Relaxed structures from a DFT study of one CH4 molecule in amorphous SiO2 of low density

They can include metastable forms, forms that only their symmetry keeps from distorting, and reference structures, such as a clean host or a free molecule. Many lattices were held, and may come from another functional. Learned potentials proposed many of the starting structures, and made any amorphous part.

A cell of the film with one added CH4 (1 C, 4 H, 72 O and 36 Si atoms), relaxed in r2SCAN+rVV10:
113
Lattice="12.6219 -0.3229 -0.1743 -0.3247 11.9577 0.0603 -0.176 0.0617 12.094" pbc="T T T"
H 3.094 7.624 0.037
O 9.449 7.764 -0.01
Si 10.414 6.445 0.157
O 2.924 3.06 0.404
O 9.645 5.146 0.742
Si 8.997 9.188 0.651
O 4.262 0.308 0.771
O 8.834 0.621 1.029
O 4.858 4.737 1.017
O 11.659 6.878 1.076
Si 8.228 4.522 1.15
O 0.011 10.102 1.238
Si 1.384 10.945 1.177
Si 5.988 9.146 1.333
O 7.595 9.044 1.454
Si 3.582 3.907 1.605
O 10.063 9.635 1.763
O 2.701 10.215 1.84
O 8.408 3.073 1.859
O 1.45 0.318 2.043
O 7.613 5.643 2.146
O 5.284 7.883 2.06
O 5.395 10.478 2.065
Si 3.966 11.237 2.106
O 2.51 4.958 2.159
Si 8.94 1.604 2.316
Si 11.553 9.729 2.302
Si 12.318 7.031 2.533
O 1.307 7.213 2.641
O 4.032 2.899 2.787
O 10.464 1.735 2.856
O 11.935 8.448 3.183
Si 2.257 6.071 3.29
O 11.706 11.012 3.259
O 4.062 0 3.467
Si 0.761 0.254 3.52
O 11.687 5.937 3.517
O 8.102 0.98 3.559
O 6.134 4.145 3.584
Si 7.11 5.404 3.647
Si 5.031 7.532 3.63
O 3.66 6.69 3.792
O 0.294 1.699 4.013
Si 5.05 3.079 4.027
Si 11.454 2.004 4.107
O 6.295 6.683 4.193
O 11.751 3.559 4.293
O 5.773 1.692 4.395
O 1.416 5.371 4.497
O 4.97 8.886 4.485
O 8.388 5.009 4.555
O 1.444 11.522 4.647
Si 7.035 0.75 4.748
Si -0.196 5.3 4.744
O 6.264 11.158 4.925
Si 2.99 11.874 4.979
O 4.275 3.591 5.352
O 10.813 1.47 5.516
Si 5.228 10.069 5.543
O 3.283 1.257 5.817
O 3.784 10.755 5.833
Si 8.424 4.6 6.112
O 12.123 5.442 6.077
O 7.529 1.22 6.234
O 9.665 3.646 6.471
O 7.085 3.777 6.506
Si 3.917 2.553 6.55
Si 10.639 2.393 6.839
O 8.452 5.997 6.911
O 5.811 9.465 6.908
Si 6.863 2.339 7.231
O 12.064 3.059 7.252
O 5.261 2.136 7.381
O 2.862 3.269 7.525
Si 12.29 4.658 7.477
O 10.051 1.606 8.126
O 1.163 5.22 8.184
Si 7.776 6.453 8.3
O 7.508 8.05 8.341
Si 6.111 8.886 8.371
O 11.167 5.214 8.475
O 6.343 5.714 8.484
Si 2.531 4.473 8.554
O 3.724 5.556 8.588
O 7.601 2.303 8.675
O 4.936 7.877 8.88
Si 5.007 6.289 9.207
Si 9.084 2.123 9.337
O 6.217 10.111 9.412
O 8.772 5.976 9.463
Si 10.118 5.109 9.684
O 9.668 3.546 9.904
O 2.343 3.837 10.025
H 2.404 7.874 10.432
O 9.025 1.023 10.525
O 3.203 1.414 10.542
O 4.059 11.078 10.597
O 5.187 6.034 10.805
Si 5.576 10.565 10.818
O 4.833 3.444 10.887
O 10.852 5.898 10.888
Si 3.279 2.952 10.979
Si 3.41 0.073 11.395
H 1.92 6.423 11.358
C 2.115 7.497 11.416
O 6.494 11.761 11.436
Si 8.408 0.031 11.655
Si 5.472 4.708 11.695
H 1.202 7.999 11.743
O 8.732 10.482 11.674
O 5.492 9.299 11.84
O 1.619 11.377 11.75
O 7.048 4.462 11.969

A cell of the film with one added CH4 (1 C, 4 H, 72 O and 36 Si atoms), relaxed in r2SCAN+rVV10:
113
Lattice="12.6219 -0.3229 -0.1743 -0.3247 11.9577 0.0603 -0.176 0.0617 12.094" pbc="T T T"
O 9.457 7.763 -0.013
C 12.259 2.796 0.239
H 11.172 2.859 0.175
Si 10.42 6.443 0.158
H -0.045 2.075 0.374
O 2.939 3.044 0.41
O 9.644 5.151 0.746
Si 9.007 9.185 0.65
O 4.27 0.307 0.774
O 8.848 0.616 1.033
O 4.871 4.718 1.025
O 11.665 6.876 1.077
Si 8.233 4.518 1.153
O 0.016 10.106 1.235
Si 1.391 10.945 1.178
Si 5.996 9.142 1.335
H -0.025 3.559 1.355
O 7.603 9.045 1.45
Si 3.593 3.892 1.612
O 10.072 9.626 1.767
O 2.707 10.211 1.838
O 8.421 3.069 1.859
O 1.461 0.316 2.047
O 7.611 5.633 2.15
O 5.298 7.878 2.065
O 5.401 10.473 2.067
Si 3.973 11.233 2.107
O 2.523 4.946 2.163
Si 8.947 1.598 2.321
Si 11.563 9.726 2.302
Si 12.328 7.027 2.531
O 1.316 7.199 2.63
O 4.039 2.884 2.796
O 10.465 1.723 2.872
O 11.954 8.447 3.183
Si 2.266 6.063 3.289
O 11.712 11.01 3.258
O 4.067 -0.007 3.468
Si 0.767 0.251 3.522
O 11.695 5.936 3.519
O 8.097 0.976 3.557
O 6.141 4.131 3.593
Si 5.039 7.525 3.633
Si 7.113 5.393 3.653
O 3.666 6.687 3.792
O 0.302 1.697 4.016
Si 5.054 3.068 4.037
Si 11.461 2 4.113
O 6.298 6.67 4.2
O 11.757 3.557 4.293
O 5.773 1.682 4.41
O 1.422 5.367 4.496
O 4.979 8.878 4.49
O 8.394 4.999 4.558
O 1.449 11.517 4.648
Si -0.19 5.298 4.745
Si 7.04 0.742 4.752
O 6.271 11.15 4.931
Si 2.995 11.867 4.981
O 4.278 3.584 5.36
O 10.827 1.465 5.524
Si 5.233 10.061 5.548
O 3.287 1.249 5.82
O 3.788 10.747 5.834
Si 8.431 4.592 6.116
O 12.132 5.438 6.08
O 7.54 1.212 6.236
O 9.673 3.641 6.475
O 7.092 3.769 6.513
Si 3.923 2.542 6.556
Si 10.649 2.389 6.846
O 8.458 5.991 6.913
O 5.812 9.46 6.915
Si 6.871 2.33 7.234
O 12.074 3.056 7.258
O 5.269 2.124 7.383
O 2.871 3.254 7.538
Si 12.301 4.654 7.479
O 10.06 1.603 8.132
O 1.176 5.214 8.184
Si 7.787 6.452 8.302
O 7.515 8.048 8.339
Si 6.117 8.88 8.377
O 11.182 5.21 8.481
O 6.358 5.706 8.497
Si 2.542 4.465 8.559
O 3.737 5.546 8.589
O 7.606 2.289 8.679
O 4.946 7.868 8.888
Si 5.019 6.28 9.212
Si 9.09 2.12 9.34
O 6.225 10.105 9.418
O 8.788 5.986 9.463
Si 10.128 5.108 9.686
O 9.663 3.549 9.897
O 2.35 3.841 10.035
O 9.036 1.025 10.532
O 3.207 1.411 10.541
O 4.07 11.08 10.6
O 5.183 6.025 10.813
Si 5.584 10.563 10.822
O 4.841 3.436 10.888
O 10.86 5.892 10.893
Si 3.286 2.947 10.983
Si 3.418 0.074 11.398
O 6.506 11.757 11.441
Si 8.421 0.028 11.659
H -0.089 3.73 11.677
Si 5.48 4.697 11.699
O 8.748 10.481 11.675
O 5.495 9.297 11.844
O 1.626 11.38 11.751
O 7.057 4.455 11.969

A cell of the film with one added CH4 (1 C, 4 H, 72 O and 36 Si atoms), relaxed in r2SCAN+rVV10:
113
Lattice="12.6219 -0.3229 -0.1743 -0.3247 11.9577 0.0603 -0.176 0.0617 12.094" pbc="T T T"
O 9.455 7.727 -0.041
C 12.186 2.283 0.083
Si 10.418 6.408 0.131
H 11.774 1.283 0.233
H 11.39 3.024 0.174
O 2.937 3.014 0.389
Si 9.005 9.152 0.62
O 4.263 0.27 0.749
O 9.644 5.112 0.716
O 8.845 0.577 1.008
H 0.337 2.793 1.004
O 4.867 4.692 1.002
Si 8.231 4.482 1.127
O 11.661 6.842 1.052
O 0.015 10.065 1.214
Si 1.388 10.907 1.154
Si 5.992 9.11 1.306
O 7.599 9.013 1.417
Si 3.589 3.866 1.59
O 10.068 9.594 1.737
O 8.418 3.032 1.83
O 2.706 10.172 1.812
O 1.461 0.276 2.026
O 5.297 7.844 2.036
O 5.399 10.44 2.043
O 2.51 4.916 2.132
O 7.615 5.598 2.126
Si 3.969 11.196 2.083
Si 8.944 1.562 2.293
Si 11.557 9.691 2.277
Si 12.322 6.992 2.508
O 1.311 7.173 2.61
O 10.461 1.691 2.849
O 4.031 2.86 2.776
O 11.941 8.41 3.16
O 11.708 10.974 3.233
Si 2.261 6.032 3.262
O 4.062 -0.044 3.444
Si 0.764 0.213 3.499
O 8.095 0.938 3.53
O 11.691 5.898 3.493
O 6.14 4.097 3.569
Si 7.113 5.359 3.628
Si 5.037 7.492 3.604
O 3.665 6.651 3.76
O 0.3 1.661 3.986
Si 5.052 3.036 4.014
Si 11.46 1.965 4.088
O 6.296 6.638 4.171
O 11.758 3.52 4.272
O 5.77 1.647 4.379
O 8.392 4.967 4.535
O 1.421 5.335 4.472
O 4.975 8.844 4.462
O 1.443 11.48 4.628
Si 7.037 0.707 4.725
Si -0.191 5.263 4.719
O 6.266 11.115 4.905
Si 2.991 11.83 4.958
O 4.28 3.548 5.341
O 10.827 1.428 5.5
Si 5.23 10.026 5.521
O 3.285 1.214 5.795
O 3.785 10.71 5.81
Si 8.428 4.558 6.092
O 12.13 5.405 6.054
O 7.538 1.179 6.207
O 9.67 3.604 6.449
Si 3.922 2.504 6.534
O 7.089 3.735 6.487
Si 10.648 2.354 6.82
O 8.459 5.955 6.892
O 5.81 9.422 6.887
Si 6.87 2.294 7.207
O 12.072 3.022 7.232
O 5.269 2.084 7.359
O 2.871 3.215 7.517
Si 12.301 4.621 7.453
O 10.06 1.567 8.107
O 1.177 5.179 8.153
Si 7.788 6.418 8.281
O 7.513 8.014 8.314
Si 6.114 8.845 8.349
Si 2.541 4.429 8.534
O 11.183 5.178 8.454
O 6.36 5.67 8.477
O 3.738 5.507 8.562
O 7.606 2.256 8.651
O 4.944 7.831 8.86
Si 5.018 6.244 9.187
Si 9.09 2.086 9.314
O 8.793 5.957 9.441
O 6.219 10.071 9.39
Si 10.13 5.074 9.66
O 9.663 3.517 9.869
O 2.347 3.81 10.012
O 9.03 0.99 10.504
O 3.194 1.38 10.521
O 4.067 11.053 10.569
O 5.177 5.992 10.788
Si 5.579 10.531 10.794
O 4.836 3.402 10.867
O 10.864 5.853 10.87
Si 3.281 2.916 10.961
Si 3.411 0.039 11.372
H -0.166 2.732 11.355
O 6.503 11.722 11.414
Si 8.418 -0.007 11.632
O 8.748 10.448 11.643
Si 5.475 4.666 11.676
O 1.623 11.338 11.727
O 5.484 9.266 11.816
O 7.052 4.425 11.945

A cell of the film with one added CH4 (1 C, 4 H, 72 O and 36 Si atoms), relaxed in r2SCAN+rVV10:
113
Lattice="12.6219 -0.3229 -0.1743 -0.3247 11.9577 0.0603 -0.176 0.0617 12.094" pbc="T T T"
O 9.449 7.755 -0.005
Si 10.415 6.437 0.162
O 2.928 3.047 0.405
O 9.647 5.137 0.747
Si 9 9.178 0.659
O 4.263 0.299 0.774
O 8.842 0.613 1.035
O 4.86 4.724 1.022
O 11.66 6.872 1.079
Si 8.23 4.514 1.156
O 0.005 10.109 1.235
Si 1.379 10.949 1.178
Si 5.987 9.133 1.338
O 7.595 9.038 1.457
Si 3.587 3.889 1.61
O 10.064 9.618 1.777
O 2.694 10.211 1.838
O 8.411 3.065 1.863
O 1.45 0.317 2.05
O 5.291 7.869 2.069
O 5.39 10.464 2.068
Si 3.964 11.226 2.108
O 2.516 4.935 2.172
O 7.617 5.635 2.152
Si 8.945 1.596 2.322
Si 11.557 9.724 2.306
Si 12.326 7.022 2.533
O 1.314 7.192 2.633
O 4.043 2.878 2.786
O 10.469 1.729 2.862
O 11.956 8.444 3.183
Si 2.261 6.056 3.296
O 11.707 11.006 3.265
O 4.064 -0.013 3.469
Si 0.763 0.247 3.528
O 11.691 5.934 3.522
O 8.107 0.972 3.565
O 6.144 4.127 3.583
Si 5.034 7.52 3.638
Si 7.114 5.392 3.653
O 3.662 6.681 3.799
O 0.298 1.692 4.024
Si 5.058 3.065 4.027
Si 11.457 1.998 4.114
O 6.294 6.665 4.203
O 11.752 3.554 4.3
O 5.777 1.678 4.401
O 1.416 5.365 4.505
O 4.974 8.874 4.495
O 8.393 4.998 4.561
Si -0.196 5.296 4.749
O 1.446 11.513 4.651
Si 7.04 0.738 4.753
O 6.27 11.145 4.928
Si 2.992 11.864 4.983
O 4.283 3.585 5.35
O 10.816 1.46 5.522
Si 5.232 10.06 5.55
O 3.29 1.254 5.809
O 3.788 10.748 5.84
Si 8.428 4.588 6.118
O 12.121 5.439 6.083
O 7.531 1.208 6.241
Si 3.921 2.547 6.548
O 9.667 3.633 6.478
O 7.087 3.766 6.51
Si 10.644 2.381 6.846
O 8.457 5.985 6.919
O 5.815 9.46 6.916
Si 6.865 2.329 7.235
O 12.066 3.054 7.255
O 5.262 2.129 7.384
H 0.002 11.509 7.436
O 2.864 3.266 7.518
Si 12.289 4.653 7.481
H 1.031 1.155 7.722
C 0.921 0.132 8.084
O 10.056 1.595 8.133
O 1.164 5.212 8.188
H 1.583 11.634 8.246
Si 7.779 6.442 8.306
O 7.511 8.039 8.345
Si 6.115 8.876 8.377
O 11.166 5.206 8.48
O 6.346 5.701 8.491
Si 2.533 4.464 8.554
O 3.724 5.548 8.59
O 7.603 2.292 8.68
O 4.939 7.866 8.884
H 0.426 0.14 9.057
Si 5.01 6.278 9.209
Si 9.086 2.112 9.343
O 6.221 10.099 9.421
O 8.772 5.966 9.471
Si 10.119 5.099 9.691
O 9.669 3.535 9.91
O 2.348 3.827 10.024
O 9.027 1.012 10.531
O 3.212 1.406 10.541
O 4.062 11.067 10.602
O 5.179 6.025 10.809
Si 5.578 10.553 10.825
O 4.837 3.436 10.89
O 10.853 5.888 10.894
Si 3.284 2.944 10.98
Si 3.412 0.067 11.397
O 6.498 11.748 11.447
Si 8.413 0.02 11.663
Si 5.473 4.7 11.7
O 8.741 10.474 11.683
O 5.49 9.286 11.846
O 1.617 11.38 11.751
O 7.05 4.459 11.974

A cell of the film with one added CH4 (1 C, 4 H, 72 O and 36 Si atoms), relaxed in r2SCAN+rVV10:
113
Lattice="12.6219 -0.3229 -0.1743 -0.3247 11.9577 0.0603 -0.176 0.0617 12.094" pbc="T T T"
C 12.214 2.588 0.049
O 9.5 7.849 -0.031
Si 10.467 6.532 0.139
H 11.316 3.153 0.307
O 2.993 3.134 0.383
Si 9.049 9.272 0.632
O 4.316 0.397 0.745
O 9.696 5.238 0.73
O 8.89 0.704 1.009
O 4.919 4.816 1.001
H 0.293 2.923 1.059
Si 8.28 4.61 1.132
O 11.713 6.969 1.055
Si 1.426 11.054 1.145
O 0.048 10.219 1.197
Si 6.035 9.227 1.311
O 7.643 9.133 1.429
Si 3.644 3.983 1.587
O 8.463 3.158 1.833
O 10.112 9.71 1.751
O 2.738 10.311 1.806
O 1.501 0.422 2.021
O 5.341 7.961 2.042
O 5.434 10.556 2.042
O 2.566 5.029 2.138
O 7.662 5.726 2.13
Si 4.011 11.323 2.079
Si 8.991 1.687 2.295
Si 11.607 9.826 2.273
Si 12.38 7.123 2.508
O 1.367 7.286 2.607
O 10.509 1.817 2.845
O 4.09 2.975 2.769
O 12.018 8.551 3.15
O 11.752 11.111 3.229
Si 2.311 6.146 3.266
O 4.108 0.085 3.439
Si 0.808 0.35 3.496
O 8.146 1.063 3.533
O 11.742 6.042 3.504
O 6.192 4.219 3.568
Si 7.162 5.483 3.632
Si 5.084 7.609 3.611
O 3.714 6.765 3.77
O 0.345 1.796 3.993
Si 5.104 3.158 4.011
Si 11.502 2.097 4.088
O 6.345 6.758 4.179
O 11.79 3.655 4.267
O 5.821 1.769 4.382
O 8.443 5.088 4.537
O 1.464 5.452 4.473
O 5.02 8.962 4.467
O 1.489 11.612 4.62
Si 7.086 0.828 4.726
Si -0.148 5.392 4.722
Si 3.361 0 4.892
O 6.314 11.236 4.901
O 4.327 3.673 5.334
O 10.869 1.559 5.5
Si 5.275 10.15 5.52
O 3.331 1.34 5.792
O 3.829 10.837 5.803
Si 8.477 4.681 6.095
O 12.176 5.528 6.059
O 7.585 1.297 6.211
Si 3.97 2.631 6.529
O 9.72 3.732 6.458
O 7.139 3.856 6.488
Si 10.696 2.479 6.823
O 8.504 6.08 6.89
O 5.854 9.555 6.89
Si 6.917 2.415 7.208
O 12.122 3.144 7.232
O 5.315 2.21 7.356
O 2.92 3.344 7.511
Si 12.349 4.743 7.457
O 10.108 1.692 8.11
O 1.225 5.303 8.157
Si 7.835 6.544 8.279
O 7.56 8.139 8.31
Si 6.162 8.971 8.348
Si 2.591 4.554 8.532
O 11.232 5.295 8.463
O 6.407 5.796 8.477
O 3.786 5.634 8.564
O 7.651 2.374 8.653
O 4.99 7.958 8.858
Si 5.066 6.371 9.188
Si 9.135 2.207 9.317
O 8.84 6.081 9.44
O 6.269 10.193 9.393
Si 10.174 5.196 9.665
O 9.703 3.639 9.874
O 2.4 3.93 10.008
O 9.077 1.108 10.506
O 3.268 1.505 10.51
O 4.112 11.164 10.575
O 5.229 6.124 10.789
Si 5.627 10.648 10.798
O 4.893 3.535 10.861
O 10.906 5.976 10.875
Si 3.341 3.041 10.955
O 6.873 -0.116 11.358
Si 3.465 0.167 11.368
H -0.107 3.425 11.445
Si 8.463 0.114 11.636
Si 5.528 4.797 11.675
O 8.791 10.568 11.655
O 1.667 11.488 11.721
O 5.537 9.382 11.819
H 11.766 1.616 11.914
O 7.106 4.556 11.946

A cell of the film with one added CH4 (1 C, 4 H, 72 O and 36 Si atoms), relaxed in r2SCAN+rVV10:
113
Lattice="12.6219 -0.3229 -0.1743 -0.3247 11.9577 0.0603 -0.176 0.0617 12.094" pbc="T T T"
O 9.379 7.652 0.001
H 3.062 7.381 0.109
Si 10.34 6.33 0.167
O 2.836 2.955 0.423
O 9.565 5.031 0.743
Si 8.929 9.077 0.661
O 4.186 0.191 0.793
O 8.77 0.507 1.046
O 4.779 4.625 1.032
O 11.583 6.757 1.091
Si 8.155 4.402 1.165
Si 1.32 10.809 1.205
O -0.048 9.96 1.273
Si 5.921 9.037 1.35
O 7.528 8.933 1.466
Si 3.504 3.796 1.624
O 9.997 9.529 1.769
O 8.347 2.959 1.881
O 2.643 10.088 1.865
O 1.382 0.184 2.068
O 5.218 7.774 2.078
O 5.334 10.369 2.085
Si 3.901 11.12 2.128
O 2.437 4.845 2.188
O 7.543 5.527 2.159
Si 8.878 1.488 2.334
Si 11.481 9.601 2.326
Si 12.237 6.904 2.55
O 1.227 7.1 2.662
O 3.963 2.781 2.797
O 10.403 1.616 2.874
O 11.834 8.313 3.21
Si 2.184 5.965 3.313
O 11.639 10.879 3.287
Si 0.695 0.121 3.546
O 11.612 5.798 3.525
O 3.67 11.84 3.548
O 8.04 0.865 3.578
O 6.065 4.027 3.594
Si 4.962 7.423 3.647
Si 7.038 5.288 3.66
O 3.586 6.591 3.809
O 0.228 1.567 4.037
Si 4.981 2.961 4.037
Si 11.391 1.879 4.128
O 6.221 6.564 4.208
O 11.7 3.43 4.319
O 5.707 1.576 4.405
O 1.348 5.266 4.525
O 4.909 8.776 4.504
O 8.316 4.898 4.57
Si 12.358 4.857 4.588
O 1.38 11.393 4.672
Si 6.97 0.637 4.765
O 6.202 11.045 4.947
Si 2.924 11.755 5.002
O 4.206 3.474 5.362
O 10.743 1.35 5.536
Si 5.167 9.955 5.565
O 3.214 1.142 5.832
O 3.723 10.641 5.858
Si 8.355 4.489 6.127
O 12.045 5.328 6.093
O 7.46 1.112 6.251
O 9.594 3.531 6.481
O 7.014 3.669 6.522
Si 3.847 2.44 6.563
Si 10.567 2.278 6.855
O 8.387 5.885 6.928
O 5.748 9.349 6.929
Si 6.792 2.231 7.247
O 11.991 2.946 7.27
O 5.191 2.026 7.396
O 2.791 3.157 7.536
Si 12.217 4.545 7.492
O 9.976 1.493 8.141
O 1.092 5.108 8.196
Si 7.707 6.339 8.316
O 7.441 7.936 8.364
Si 6.043 8.77 8.394
O 11.095 5.101 8.49
O 6.273 5.6 8.493
Si 2.459 4.358 8.568
O 3.653 5.439 8.605
O 7.528 2.195 8.692
O 4.868 7.761 8.901
Si 4.939 6.171 9.222
Si 9.012 2.012 9.353
O 6.146 9.998 9.433
O 8.699 5.858 9.481
Si 10.048 4.994 9.7
O 9.6 3.432 9.921
O 2.264 3.719 10.036
O 8.952 0.912 10.541
H 2.421 7.719 10.503
O 3.107 1.296 10.573
O 3.989 10.972 10.613
O 5.122 5.91 10.819
Si 5.504 10.456 10.837
O 4.749 3.321 10.909
O 10.784 5.787 10.9
Si 3.193 2.836 11
H 1.819 6.276 11.372
C 2.087 7.331 11.467
O 6.422 11.652 11.456
Si 3.007 11.911 11.479
Si 8.338 -0.081 11.672
Si 5.395 4.584 11.712
O 8.66 10.37 11.683
H 1.205 7.885 11.793
O 1.549 11.241 11.776
O 5.417 9.191 11.86
O 6.969 4.33 11.991

A cell of the film with one added CH4 (1 C, 4 H, 72 O and 36 Si atoms), relaxed in r2SCAN+rVV10:
113
Lattice="12.0063 -0.0987 -0.417 -0.0958 12.1549 0.129 -0.4126 0.1279 12.502" pbc="T T T"
O 10.181 1.205 -0.231
O 7.907 2.525 -0.081
Si 7.57 4.083 -0.043
O 1.871 4.347 0.012
Si 10.801 10.123 0.092
O 11.812 11.396 0.097
O 8.904 4.944 0.348
O 1.617 7.011 0.287
O 11.686 8.782 0.272
O 7.876 12.055 0.278
O 0.753 1.866 0.484
Si 0.582 3.477 0.497
Si 1.266 8.534 0.707
O 7.23 9.533 0.695
Si 7.125 7.923 0.768
O 6.449 4.319 1.104
O 9.682 10.328 1.245
Si 8.112 10.774 1.253
O 8.51 7.343 1.402
Si 9.109 5.863 1.68
O 5.864 7.526 1.71
O 0.197 3.987 1.963
O 10.661 5.968 2.086
O 1.795 8.692 2.227
Si 6.722 4.471 2.69
O 8.213 5.144 2.844
O 7.684 11.131 2.784
Si -0.024 5.231 2.954
O 1.244 6.226 3.024
Si 5.29 7.03 3.147
O 3.707 7.23 3.238
O 5.588 5.439 3.299
Si 2.137 7.55 3.33
O 6.722 3.003 3.359
O 8.55 1.092 4.008
O 11.748 4.452 3.973
Si 8.322 11.615 4.203
O 6.028 7.862 4.345
O 9.682 10.739 4.397
Si 7.52 2.247 4.543
O 8.653 8.25 4.493
O 11.297 8.594 4.683
O 1.794 8.084 4.817
Si 9.854 9.241 5.008
Si 7.348 7.583 5.235
O 8.314 3.383 5.35
Si 11.395 5.013 5.434
O 7.384 5.967 5.392
O 6.44 1.532 5.514
O 9.862 5.471 5.499
O 7.433 11.332 5.554
Si 0.545 7.972 5.841
Si 8.436 4.871 5.932
O 0.283 6.41 6.163
Si 6.501 0.113 6.29
O 4.974 11.524 6.299
O 11.602 3.816 6.471
O 9.755 9.338 6.625
O 7.384 8.207 6.75
O 3.261 9.584 7.114
O 2.546 12.139 7.191
O 0.877 8.649 7.274
Si 3.791 11.094 7.289
H 4.602 2.681 7.427
O 8.246 4.741 7.539
H 4.81 4.433 7.633
Si 8.799 8.432 7.554
O 6.913 0.432 7.842
O 1.338 2.211 7.827
O 9.509 6.997 7.833
O 10.778 1.678 7.874
Si -0.09 2.934 8.097
C 4.952 3.459 8.108
Si 2.221 8.855 8.138
Si 1.834 0.734 8.253
H 6.014 3.316 8.317
Si 8.76 5.804 8.64
O 2.849 7.452 8.664
Si 11.109 0.375 8.8
O 4.402 11.136 8.787
O 0.406 12.028 8.767
O 9.79 11.485 8.915
H 4.387 3.422 9.041
O 8.64 9.109 8.982
Si 6.937 0.352 9.473
O 2.876 0.89 9.5
O -0.021 3.78 9.463
O 7.603 6.517 9.491
O 1.958 9.749 9.491
O 9.74 5.022 9.622
O 5.057 6.557 9.79
Si 8.865 10.465 9.785
O 7.361 11.023 9.99
Si 4.02 12.086 10.043
Si 11.194 4.599 10.101
Si 3.592 7.121 10.071
O 5.506 0.707 10.183
O 11.431 0.867 10.304
O 8.003 1.304 10.265
Si 6.438 6.329 10.578
O 0.128 5.991 10.773
O 2.775 6.022 10.919
O 3.663 8.475 10.975
Si 2.669 9.756 10.977
O 6.542 4.791 11.089
O 9.592 10.178 11.186
O 3.517 11.114 11.232
O 10.997 3.825 11.507
Si 1.417 5.918 11.761
O 6.541 7.389 11.799
Si 11.275 0.869 11.905
Si 8.203 1.319 11.895
O 1.585 9.649 12.159

A cell of the film with one added CH4 (1 C, 4 H, 72 O and 36 Si atoms), relaxed in r2SCAN+rVV10:
113
Lattice="12.0063 -0.0987 -0.417 -0.0958 12.1549 0.129 -0.4126 0.1279 12.502" pbc="T T T"
O 10.194 1.202 -0.225
O 7.92 2.523 -0.09
Si 7.584 4.082 -0.051
O 1.868 4.353 0.007
Si 10.813 10.124 0.091
O 11.825 11.397 0.11
O 8.917 4.942 0.342
O 1.63 7.016 0.285
O 11.697 8.783 0.268
O 7.886 12.053 0.271
O 0.764 1.868 0.486
Si 0.584 3.478 0.497
Si 1.278 8.538 0.705
O 7.239 9.532 0.682
Si 7.131 7.921 0.758
O 6.461 4.319 1.095
O 9.69 10.324 1.241
Si 8.119 10.771 1.246
O 8.516 7.341 1.39
Si 9.119 5.863 1.673
O 5.872 7.53 1.705
O 0.202 3.988 1.964
O 10.669 5.972 2.082
O 1.805 8.697 2.224
Si 6.731 4.472 2.681
O 8.222 5.144 2.837
O 7.686 11.126 2.776
Si -0.015 5.235 2.951
O 1.254 6.23 3.017
Si 5.3 7.032 3.142
O 3.717 7.232 3.233
O 5.596 5.44 3.289
Si 2.148 7.553 3.326
O 6.727 3.005 3.353
H 0.144 0.467 3.815
O 8.552 1.09 3.993
O 11.76 4.463 3.974
Si 8.326 11.613 4.194
O 6.04 7.862 4.34
H 11.306 1.533 4.45
O 9.683 10.732 4.383
Si 7.528 2.248 4.533
O 8.666 8.241 4.483
O 11.313 8.602 4.665
C 0.153 0.955 4.793
O 1.808 8.083 4.814
H 1.079 1.519 4.913
Si 9.865 9.236 4.996
Si 7.361 7.578 5.228
O 8.332 3.381 5.336
Si 11.408 5.02 5.437
O 7.395 5.963 5.381
O 6.452 1.539 5.513
O 9.873 5.47 5.504
O 7.444 11.336 5.55
H 0.085 0.189 5.569
Si 0.555 7.981 5.834
Si 8.446 4.867 5.927
O 0.289 6.422 6.166
Si 6.514 0.119 6.286
O 4.989 11.528 6.296
O 11.624 3.823 6.471
O 9.774 9.325 6.614
O 7.402 8.204 6.744
O 3.266 9.597 7.107
O 2.569 12.158 7.194
O 0.883 8.666 7.266
Si 3.805 11.102 7.287
O 8.24 4.735 7.531
Si 8.819 8.423 7.547
O 6.925 0.442 7.838
O 1.364 2.232 7.849
O 9.517 6.983 7.831
O 10.799 1.685 7.877
Si -0.072 2.944 8.101
Si 2.227 8.866 8.13
Si 1.858 0.749 8.258
Si 8.754 5.797 8.635
O 2.856 7.46 8.649
Si 11.13 0.378 8.799
O 4.418 11.135 8.785
O 0.431 12.04 8.766
O 9.817 11.483 8.902
O 8.675 9.103 8.976
Si 6.96 0.348 9.468
O 2.906 0.899 9.502
O -0.021 3.796 9.465
O 7.595 6.52 9.476
O 1.967 9.755 9.488
O 9.724 5.011 9.627
O 5.05 6.54 9.789
Si 8.891 10.464 9.773
O 7.384 11.016 9.97
Si 4.041 12.085 10.043
Si 11.182 4.601 10.107
Si 3.588 7.119 10.059
O 5.531 0.7 10.183
O 11.445 0.86 10.308
O 8.028 1.295 10.262
Si 6.437 6.325 10.57
O 0.103 6 10.789
O 2.755 6.025 10.896
O 3.669 8.47 10.966
Si 2.681 9.756 10.972
O 6.556 4.788 11.08
O 9.612 10.189 11.18
O 3.533 11.111 11.229
O 10.994 3.816 11.509
Si 1.408 5.924 11.756
O 6.54 7.387 11.79
Si 11.288 0.868 11.909
Si 8.218 1.316 11.893
O 1.598 9.653 12.156
